Relaxed crystal structures

ZnWSiN4 (R3m), relaxed in r2SCAN:
{"group": "R3m", "cell": {"a": 3.003, "c": 30.81}, "sites": [["Zn", "3a", 0, 0, 0], ["W", "3a", 0, 0, 0.4363], ["Si", "3a", 0, 0, 0.2504], ["N", "3a", 0, 0, 0.0652], ["N", "3a", 0, 0, 0.3068], ["N", "3a", 0, 0, 0.5681], ["N", "3a", 0, 0, 0.8014]]}

ZnWSiN4 (R3), relaxed in r2SCAN:
{"group": "R3", "cell": {"a": 14.152, "c": 9.426}, "sites": [["Si", "9b", 0.1974, 0.987, 0.75], ["W", "9b", 0.1942, 0.9808, 0.4173], ["Zn", "9b", 0.1917, 0.9828, 0.0862], ["Si", "9b", 0.8043, 0.0184, 0.2512], ["W", "9b", 0.8062, 0.0126, 0.9168], ["Zn", "9b", 0.8072, 0.0207, 0.582], ["N", "9b", 0.1297, 0.9261, 0.5929], ["N", "9b", 0.1121, 0.8981, 0.265], ["N", "9b", 0.1241, 0.9146, 0.8976], ["N", "9b", 0.87, 0.0714, 0.0916], ["N", "9b", 0.8831, 0.0974, 0.7618], ["N", "9b", 0.8788, 0.0951, 0.3969], ["N", "9b", 0.3263, 1.0026, 0.7512], ["N", "9b", 0.6781, 0.0095, 0.2507]]}

ZnWSiN4 (Pna21), relaxed in r2SCAN:
{"group": "Pna2_1", "cell": {"a": 10.631, "b": 5.156, "c": 6.602}, "sites": [["Si", "4a", 0.4111, 0.3258, 0.25], ["W", "4a", 0.1606, 0.3274, 0.5035], ["Zn", "4a", 0.1564, 0.3276, 0.0045], ["N", "4a", 0.3374, 0.1825, 0.0443], ["N", "4a", 0.3232, 0.2163, 0.4543], ["N", "4a", 0.0657, 0.2623, 0.2669], ["N", "4a", 0.1062, 0.1598, 0.7356]]}

ZnWSiN4 (P4122), relaxed in r2SCAN:
{"group": "P4_122", "cell": {"a": 5.89, "c": 8.224}, "sites": [["Si", "4a", 0, 0.2432, 0], ["W", "4b", 0.5, 0.2222, 0], ["Zn", "4c", 0.2489, 0.2489, 0.375], ["N", "8d", 0.9764, 0.2373, 0.2291], ["N", "8d", 0.5297, 0.2388, 0.2439]]}

ZnWSiN4 (Cmcm), relaxed in r2SCAN:
{"group": "Cmcm", "cell": {"a": 5.521, "b": 8.656, "c": 6.122}, "sites": [["W", "4a", 0, 0, 0], ["Si", "4c", 0, 0.3451, 0.25], ["Zn", "4c", 0, 0.665, 0.25], ["N", "8f", 0, 0.2246, 0.0297], ["N", "8g", 0.245, 0.4792, 0.25]]}

WN2 (Pn-3m), relaxed in r2SCAN:
{"group": "Pn-3m", "origin": 1, "cell": {"a": 4.303}, "sites": [["W", "2a", 0, 0, 0], ["N", "4b", 0.25, 0.25, 0.25]]}

WN2 (P42/mnm), relaxed in r2SCAN:
{"group": "P4_2/mnm", "cell": {"a": 4.798, "c": 2.951}, "sites": [["W", "2a", 0, 0, 0], ["N", "4f", 0.304, 0.304, 0]]}

ZnWSiN4 (Pm), relaxed in r2SCAN:
{"group": "Pm", "cell": {"a": 5.249, "b": 2.95, "c": 44.931, "beta": 89.86}, "sites": [["Zn", "1a", 0, 0, 0.0435], ["Zn", "1a", 0.3385, 0, 0.0994], ["Zn", "1a", -0.0055, 0, 0.1559], ["Zn", "1a", 0.3358, 0, 0.2128], ["Zn", "1a", -0.0076, 0, 0.2695], ["Zn", "1a", 0.3336, 0, 0.3262], ["Zn", "1a", -0.0101, 0, 0.3829], ["Zn", "1a", 0.3303, 0, 0.4396], ["Zn", "1a", -0.0121, 0, 0.4966], ["Zn", "1a", 0.3461, 0, 0.5537], ["Si", "1b", 0.5094, 0.5, 0.0431], ["Si", "1b", 0.8237, 0.5, 0.0999], ["Si", "1b", 0.508, 0.5, 0.1568], ["Si", "1b", 0.8226, 0.5, 0.2135], ["Si", "1b", 0.5057, 0.5, 0.2702], ["Si", "1b", 0.8202, 0.5, 0.3269], ["Si", "1b", 0.5033, 0.5, 0.3837], ["Si", "1b", 0.8173, 0.5, 0.4404], ["Si", "1b", 0.4997, 0.5, 0.497], ["Si", "1b", 0.832, 0.5, 0.5536], ["N", "1a", 0.3609, 0, 0.0546], ["N", "1a", 0.9773, 0, 0.1109], ["N", "1a", 0.3543, 0, 0.1678], ["N", "1a", 0.9755, 0, 0.2245], ["N", "1a", 0.3523, 0, 0.2813], ["N", "1a", 0.9732, 0, 0.338], ["N", "1a", 0.3498, 0, 0.3947], ["N", "1a", 0.9702, 0, 0.4516], ["N", "1a", 0.3484, 0, 0.5082], ["N", "1a", 0.9876, 0, 0.5615], ["N", "1b", 0.7982, 0.5, 0.0613], ["N", "1b", 0.5353, 0.5, 0.1183], ["N", "1b", 0.7968, 0.5, 0.175], ["N", "1b", 0.5332, 0.5, 0.2317], ["N", "1b", 0.7944, 0.5, 0.2884], ["N", "1b", 0.5308, 0.5, 0.3452], ["N", "1b", 0.792, 0.5, 0.4019], ["N", "1b", 0.5275, 0.5, 0.4585], ["N", "1b", 0.7871, 0.5, 0.5153], ["N", "1b", 0.5405, 0.5, 0.5725], ["W", "1a", 0.3594, 0, 0.6318], ["W", "1a", 0.3604, 0, 0.7182], ["W", "1a", 0.3582, 0, 0.804], ["W", "1a", 0.3567, 0, 0.8898], ["W", "1a", 0.353, 0, 0.9762], ["W", "1b", 0.8652, 0.5, 0.6326], ["W", "1b", 0.8594, 0.5, 0.7184], ["W", "1b", 0.8581, 0.5, 0.804], ["W", "1b", 0.856, 0.5, 0.8897], ["W", "1b", 0.8567, 0.5, 0.9757], ["N", "1a", 0.0249, 0, 0.6083], ["N", "1a", 0.0295, 0, 0.6603], ["N", "1a", 0.0282, 0, 0.6916], ["N", "1a", 0.0266, 0, 0.7454], ["N", "1a", 0.026, 0, 0.777], ["N", "1a", 0.0248, 0, 0.8311], ["N", "1a", 0.0242, 0, 0.8627], ["N", "1a", 0.0231, 0, 0.9166], ["N", "1a", 0.0233, 0, 0.9481], ["N", "1a", 0.0183, 0, 1.0006], ["N", "1b", 0.5319, 0.5, 0.6045], ["N", "1b", 0.5273, 0.5, 0.659], ["N", "1b", 0.5269, 0.5, 0.6909], ["N", "1b", 0.5265, 0.5, 0.7453], ["N", "1b", 0.5259, 0.5, 0.777], ["N", "1b", 0.5247, 0.5, 0.8311], ["N", "1b", 0.5241, 0.5, 0.8628], ["N", "1b", 0.5227, 0.5, 0.917], ["N", "1b", 0.5216, 0.5, 0.9489], ["N", "1b", 0.5234, 0.5, 0.0038]]}

ZnWSiN4 (I212121), relaxed in r2SCAN:
{"group": "I2_12_12_1", "cell": {"a": 7.061, "b": 6.833, "c": 6.827}, "sites": [["Zn", "4a", 0.8621, 0, 0.25], ["W", "4b", 0.25, 0.8995, 0], ["Si", "4c", 0, 0.25, 0.8662], ["N", "8d", 0.2967, 0.2588, 0.2813], ["N", "8d", 0.5279, 0.5462, 0.516]]}

ZnWSiN4 (Pc), relaxed in r2SCAN:
{"group": "Pn", "cell": {"a": 6.605, "b": 5.353, "c": 5.168, "beta": 89.38}, "sites": [["Si", "2a", 0, 0.8211, 0], ["W", "2a", 0.2529, 0.3262, 0.0009], ["Zn", "2a", 0.7551, 0.3149, -0.0029], ["N", "2a", 0.2034, 0.6476, 0.8862], ["N", "2a", 0.7958, 0.6766, 0.8535], ["N", "2a", 0.019, 0.133, 0.9313], ["N", "2a", 0.486, 0.2204, 0.8326]]}

ZnWSiN4 (P21), relaxed in r2SCAN:
{"group": "P2_1", "cell": {"a": 6.158, "b": 5.11, "c": 6.333, "beta": 116.94}, "sites": [["Zn", "2a", 0.8415, 0, 0.6618], ["W", "2a", 0.3301, -0.0029, 0.1576], ["Si", "2a", 0.8368, -0.0008, 0.174], ["N", "2a", 0.8589, 0.3997, 0.6915], ["N", "2a", 0.2904, 0.3509, 0.1058], ["N", "2a", 0.824, 0.3364, 0.1333], ["N", "2a", 0.331, 0.4182, 0.6792]]}

ZnWSiN4 (R-3), relaxed in r2SCAN:
{"group": "R-3", "cell": {"a": 14.104, "c": 9.521}, "sites": [["Zn", "18f", 0.1923, 0.9773, 0.7665], ["W", "18f", 0.199, 0.9855, 0.4091], ["Si", "18f", 0.1876, 0.9841, 0.0727], ["N", "18f", 0.1327, 0.9255, 0.2389], ["N", "18f", 0.1228, 0.9098, 0.576], ["N", "18f", 0.1141, 0.9039, 0.9356], ["N", "18f", 0.342, -0.0066, 0.7387]]}
